Relaxed crystal structures

La2Ni12P5 (P21/m), relaxed in r2SCAN:
{"group": "P2_1/m", "cell": {"a": 10.892, "b": 3.664, "c": 13.076, "beta": 107.89}, "sites": [["La", "2e", 0.2217, 0.25, 0.184], ["La", "2e", 0.2514, 0.25, 0.6874], ["Ni", "2e", 0.2015, 0.25, 0.4175], ["Ni", "2e", 0.2144, 0.25, 0.9395], ["Ni", "2e", 0.4275, 0.25, 0.513], ["Ni", "2e", 0.4346, 0.25, 0.9492], ["Ni", "2e", 0.5078, 0.25, 0.1589], ["Ni", "2e", 0.5132, 0.25, 0.3504], ["Ni", "2e", 0.6525, 0.25, 0.6343], ["Ni", "2e", 0.6545, 0.25, 0.9378], ["Ni", "2e", 0.9042, 0.25, 0.1942], ["Ni", "2e", 0.9189, 0.25, 0.5097], ["Ni", "2e", 0.9224, 0.25, 0.0098], ["Ni", "2e", 0.9423, 0.25, 0.7041], ["P", "2e", 0.01, 0.25, 0.8795], ["P", "2e", 0.5465, 0.25, 0.7589], ["P", "2e", 0.6883, 0.25, 0.1105], ["P", "2e", 0.7008, 0.25, 0.4859], ["P", "2e", 0.9935, 0.25, 0.3715]]}

Mg6Ni16P7 (Fm-3m), relaxed in r2SCAN:
{"group": "Fm-3m", "cell": {"a": 11.079}, "sites": [["Mg", "24e", 0.2009, 0, 0], ["Ni", "32f", 0.1671, 0.1671, 0.1671], ["Ni", "32f", 0.3827, 0.3827, 0.3827], ["P", "4b", 0.5, 0.5, 0.5], ["P", "24d", 0, 0.25, 0.25]]}

Zr3Ni20P6 (Fm-3m), relaxed in r2SCAN:
{"group": "Fm-3m", "cell": {"a": 11.091}, "sites": [["Zr", "4a", 0, 0, 0], ["Zr", "8c", 0.25, 0.25, 0.25], ["Ni", "32f", 0.3851, 0.3851, 0.3851], ["Ni", "48h", 0, 0.1756, 0.1756], ["P", "24e", 0.2613, 0, 0]]}

Ti3Co5Ni15P6 (R3m), relaxed in r2SCAN:
{"group": "R3m", "cell": {"a": 7.705, "c": 18.89}, "sites": [["Ti", "3a", 0, 0, 0], ["Ti", "3a", 0, 0, 0.2568], ["Ti", "3a", 0, 0, 0.7493], ["Co", "3a", 0, 0, 0.3813], ["Co", "3a", 0, 0, 0.6192], ["Co", "9b", 0.4938, 0.5062, 0.1268], ["Ni", "9b", 0.5061, 0.4939, 0.8732], ["Ni", "9b", 0.8846, 0.1154, 0.1152], ["Ni", "9b", 0.1159, 0.8841, 0.884], ["Ni", "18c", 0.3458, -0.002, -0.0008], ["P", "9b", 0.1796, 0.8204, 0.0893], ["P", "9b", 0.8213, 0.1787, 0.9106]]}

Nb3Co3Ni17P6 (R3m), relaxed in r2SCAN:
{"group": "R3m", "cell": {"a": 7.762, "c": 18.981}, "sites": [["Nb", "3a", 0, 0, 0], ["Nb", "3a", 0, 0, 0.2493], ["Nb", "3a", 0, 0, 0.7544], ["Ni", "3a", 0, 0, 0.381], ["Ni", "3a", 0, 0, 0.6184], ["Co", "9b", 0.489, 0.511, 0.1273], ["Ni", "9b", 0.5098, 0.4902, 0.8728], ["Ni", "9b", 0.8846, 0.1154, 0.116], ["Ni", "9b", 0.116, 0.884, 0.8828], ["Ni", "18c", 0.3478, -0.0019, -0.0011], ["P", "9b", 0.177, 0.823, 0.0881], ["P", "9b", 0.8246, 0.1754, 0.9113]]}

V3Co3Ni17P6 (R3m), relaxed in r2SCAN:
{"group": "R3m", "cell": {"a": 7.714, "c": 18.875}, "sites": [["V", "3a", 0, 0, 0], ["V", "3a", 0, 0, 0.2496], ["V", "3a", 0, 0, 0.756], ["Ni", "3a", 0, 0, 0.3823], ["Ni", "3a", 0, 0, 0.6228], ["Co", "9b", 0.4969, 0.5031, 0.1257], ["Ni", "9b", 0.5101, 0.4899, 0.8727], ["Ni", "9b", 0.8831, 0.1169, 0.1153], ["Ni", "9b", 0.1152, 0.8848, 0.8832], ["Ni", "18c", 0.3488, 0.0006, -0.0001], ["P", "9b", 0.1768, 0.8232, 0.0884], ["P", "9b", 0.8236, 0.1764, 0.9114]]}

Sc3Ni15Rh5P6 (R3m), relaxed in PBEsol:
{"group": "R3m", "cell": {"a": 7.927, "c": 19.446}, "sites": [["Sc", "3a", 0, 0, 0], ["Sc", "3a", 0, 0, 0.2473], ["Sc", "3a", 0, 0, 0.7494], ["Rh", "3a", 0, 0, 0.3775], ["Rh", "3a", 0, 0, 0.6168], ["Rh", "9b", 0.492, 0.508, 0.1278], ["Ni", "9b", 0.509, 0.491, 0.8725], ["Ni", "9b", 0.8878, 0.1122, 0.1189], ["Ni", "9b", 0.1182, 0.8818, 0.8853], ["Ni", "18c", 0.3442, -0.0045, -0.0021], ["P", "9b", 0.1719, 0.8281, 0.0871], ["P", "9b", 0.8261, 0.1739, 0.9127]]}

Sc3Ni15Rh5P6 (R3m), relaxed in r2SCAN:
{"group": "R3m", "cell": {"a": 7.957, "c": 19.513}, "sites": [["Sc", "3a", 0, 0, 0], ["Sc", "3a", 0, 0, 0.2475], ["Sc", "3a", 0, 0, 0.7494], ["Rh", "3a", 0, 0, 0.3775], ["Rh", "3a", 0, 0, 0.6166], ["Rh", "9b", 0.492, 0.508, 0.1278], ["Ni", "9b", 0.5091, 0.4909, 0.8724], ["Ni", "9b", 0.8885, 0.1115, 0.1194], ["Ni", "9b", 0.1188, 0.8812, 0.8856], ["Ni", "18c", 0.3437, -0.0055, -0.0025], ["P", "9b", 0.1715, 0.8285, 0.0869], ["P", "9b", 0.8264, 0.1736, 0.9128]]}

Zr3Ni16Ru4P6 (R3m), relaxed in r2SCAN:
{"group": "R3m", "cell": {"a": 7.944, "c": 19.535}, "sites": [["Zr", "3a", 0, 0, 0], ["Zr", "3a", 0, 0, 0.2465], ["Zr", "3a", 0, 0, 0.7486], ["Ru", "3a", 0, 0, 0.376], ["Ni", "3a", 0, 0, 0.6146], ["Ru", "9b", 0.4918, 0.5082, 0.1281], ["Ni", "9b", 0.5117, 0.4883, 0.8738], ["Ni", "9b", 0.8859, 0.1141, 0.117], ["Ni", "9b", 0.1166, 0.8834, 0.8857], ["Ni", "18c", 0.3456, -0.0029, -0.0027], ["P", "9b", 0.1738, 0.8262, 0.0878], ["P", "9b", 0.8225, 0.1775, 0.9128]]}

Ti3Ni15Ru5P6 (Cm), relaxed in PBEsol:
{"group": "Cm", "cell": {"a": 13.631, "b": 7.869, "c": 7.85, "beta": 125.24}, "sites": [["Ti", "2a", 0, 0, 0], ["Ti", "2a", 0.2479, 0, 0.7478], ["Ti", "2a", 0.7497, 0, 0.2521], ["Ni", "2a", 0.6177, 0, 0.377], ["Ni", "2a", 0.379, 0, 0.1378], ["Ni", "2a", 0.6211, 0, 0.8666], ["Ru", "2a", 0.3758, 0, 0.6258], ["Ru", "4b", 0.622, 0.2424, 0.6235], ["Ru", "4b", 0.3742, 0.2466, 0.3727], ["Ni", "2a", -0.0006, 0, 0.6606], ["Ni", "2a", -0.0011, 0, 0.3365], ["Ni", "4b", 0.0007, 0.3478, 0.004], ["Ni", "4b", 0.1717, 0.1754, 0.0008], ["Ni", "4b", 0.8279, 0.1694, 0.6584], ["Ni", "4b", 0.1692, 0.1758, 0.339], ["Ni", "4b", 0.8274, 0.1727, -0.0008], ["P", "2a", 0.2616, 0, 0.2604], ["P", "2a", 0.7342, 0, 0.7356], ["P", "4b", -0.0001, 0.2659, 0.739], ["P", "4b", -0.0012, 0.2693, 0.2624]]}

Zr3Ni16Ru4P6 (Cm), relaxed in PBEsol:
{"group": "Cm", "cell": {"a": 13.795, "b": 7.914, "c": 7.945, "beta": 125.69}, "sites": [["Zr", "2a", 0, 0, 0], ["Zr", "2a", 0.2462, 0, 0.7481], ["Zr", "2a", 0.7485, 0, 0.2477], ["Ru", "2a", 0.6162, 0, 0.3824], ["Ni", "2a", 0.3799, 0, 0.1416], ["Ni", "2a", 0.6178, 0, 0.8487], ["Ru", "2a", 0.3814, 0, 0.6274], ["Ni", "4b", 0.618, 0.2323, 0.6231], ["Ru", "4b", 0.3821, 0.2374, 0.3803], ["Ni", "2a", 0.0045, 0, 0.6566], ["Ni", "2a", 0.0004, 0, 0.3471], ["Ni", "4b", -0.0034, 0.347, -0.0011], ["Ni", "4b", 0.1748, 0.1711, -0.0062], ["Ni", "4b", 0.8266, 0.1745, 0.6585], ["Ni", "4b", 0.1723, 0.1715, 0.3482], ["Ni", "4b", 0.8245, 0.1743, -0.0025], ["P", "2a", 0.2616, 0, 0.2601], ["P", "2a", 0.7355, 0, 0.7392], ["P", "4b", 0.0028, 0.2627, 0.7412], ["P", "4b", -0.0002, 0.2618, 0.2638]]}

Ti3Ni16Ru4P6 (Cm), relaxed in r2SCAN:
{"group": "Cm", "cell": {"a": 13.622, "b": 7.847, "c": 7.871, "beta": 125.29}, "sites": [["Ti", "2a", 0, 0, 0], ["Ti", "2a", 0.2476, 0, 0.7467], ["Ti", "2a", 0.7497, 0, 0.2532], ["Ru", "2a", 0.6186, 0, 0.3786], ["Ni", "2a", 0.3754, 0, 0.1306], ["Ni", "2a", 0.619, 0, 0.8597], ["Ru", "2a", 0.3753, 0, 0.6284], ["Ni", "4b", 0.6194, 0.2397, 0.623], ["Ru", "4b", 0.3764, 0.2454, 0.3763], ["Ni", "2a", 0.0061, 0, 0.6607], ["Ni", "2a", 0.0016, 0, 0.3455], ["Ni", "4b", -0.0024, 0.344, -0.0007], ["Ni", "4b", 0.1725, 0.1702, -0.0079], ["Ni", "4b", 0.8275, 0.1716, 0.6625], ["Ni", "4b", 0.1692, 0.1704, 0.3439], ["Ni", "4b", 0.8248, 0.1726, -0.0038], ["P", "2a", 0.2604, 0, 0.2586], ["P", "2a", 0.7314, 0, 0.7367], ["P", "4b", 0.0015, 0.2631, 0.739], ["P", "4b", -0.0021, 0.2631, 0.2627]]}

ZrNi4P2 (P42/mnm), relaxed in r2SCAN:
{"group": "P4_2/mnm", "cell": {"a": 6.895, "c": 3.546}, "sites": [["Zr", "2b", 0, 0, 0.5], ["Ni", "8i", 0.0843, 0.3345, 0], ["P", "4g", 0.2197, 0.7803, 0]]}

Ti3Ni16Ru4P6 (R3m), relaxed in r2SCAN:
{"group": "R3m", "cell": {"a": 7.846, "c": 19.305}, "sites": [["Ti", "3a", 0, 0, 0], ["Ti", "3a", 0, 0, 0.2476], ["Ti", "3a", 0, 0, 0.7489], ["Ru", "3a", 0, 0, 0.3708], ["Ni", "3a", 0, 0, 0.6167], ["Ru", "9b", 0.4971, 0.5029, 0.125], ["Ni", "9b", 0.5067, 0.4933, 0.8727], ["Ni", "9b", 0.8882, 0.1118, 0.1164], ["Ni", "9b", 0.1162, 0.8838, 0.8865], ["Ni", "18c", 0.3447, 0.0014, -0.0032], ["P", "9b", 0.174, 0.826, 0.0863], ["P", "9b", 0.8212, 0.1788, 0.9105]]}

Ti3Ni16Ru4P6 (I4mm), relaxed in r2SCAN:
{"group": "I4mm", "cell": {"a": 7.854, "c": 11.124}, "sites": [["Ti", "2a", 0, 0, 0], ["Ti", "4b", 0, 0.5, 0.2462], ["Ru", "8d", 0.2511, 0, 0.3737], ["Ni", "8d", 0.2369, 0, 0.6166], ["Ni", "8d", 0.3429, 0, 0.0008], ["Ni", "8c", 0.1753, 0.1753, 0.1689], ["Ni", "8c", 0.1683, 0.1683, 0.8244], ["P", "2a", 0, 0, 0.2588], ["P", "2a", 0, 0, 0.727], ["P", "8c", 0.2641, 0.2641, -0.0009]]}

Ti3Ni16Ru4P6 (C2), relaxed in r2SCAN:
{"group": "C2", "cell": {"a": 13.606, "b": 7.867, "c": 7.858, "beta": 125.26}, "sites": [["Ti", "2a", 0, 0, 0], ["Ti", "4c", 0.2497, 0.0023, 0.7473], ["Ru", "4c", 0.6257, 0.251, 0.6278], ["Ru", "4c", 0.6208, 0.0008, 0.3752], ["Ni", "4c", 0.6185, 0.7644, 0.6201], ["Ni", "4c", 0.6222, 0.001, 0.8639], ["Ni", "4c", -0.002, 0.0067, 0.3425], ["Ni", "2a", 0, 0.344, 0], ["Ni", "2a", 0, 0.6558, 0], ["Ni", "4c", 0.1719, 0.1736, -0.0053], ["Ni", "4c", 0.1752, 0.8303, 0.0025], ["Ni", "4c", 0.1686, 0.1711, 0.3403], ["Ni", "4c", 0.172, 0.8299, 0.3407], ["P", "4c", 0.2644, 0, 0.2617], ["P", "4c", -0.0022, 0.2674, 0.2657], ["P", "4c", -0.0016, 0.7402, 0.2601]]}
